Relaxed structures from a DFT study of a free-standing 1.07 nm thick (001) film of Al3Ti (I4/mmm); D022 structure, 5 atomic layers, both faces Al-terminated

They can include metastable forms, forms that only their symmetry keeps from distorting, and reference structures, such as a clean host or a free molecule. Many lattices were held, and may come from another functional.

A film (8 Al and 2 Ti atoms), relaxed in PBEsol:
10
Lattice="3.8223 0 0 0 3.8223 0 0 0 23.6" pbc="T T F"
Al 1.911 0 7.644
Al 0 1.911 7.644
Al 0 0 9.726
Ti 1.911 1.911 9.656
Al 1.911 0 11.8
Al 0 1.911 11.8
Ti 0 0 13.944
Al 1.911 1.911 13.874
Al 1.911 0 15.956
Al 0 1.911 15.956

A film (8 Al and 2 Ti atoms), relaxed in r2SCAN:
10
Lattice="3.8223 0 0 0 3.8223 0 0 0 23.6" pbc="T T F"
Al 1.911 0 7.646
Al 0 1.911 7.646
Al 0 0 9.728
Ti 1.911 1.911 9.652
Al 1.911 0 11.8
Al 0 1.911 11.8
Ti 0 0 13.948
Al 1.911 1.911 13.872
Al 1.911 0 15.954
Al 0 1.911 15.954
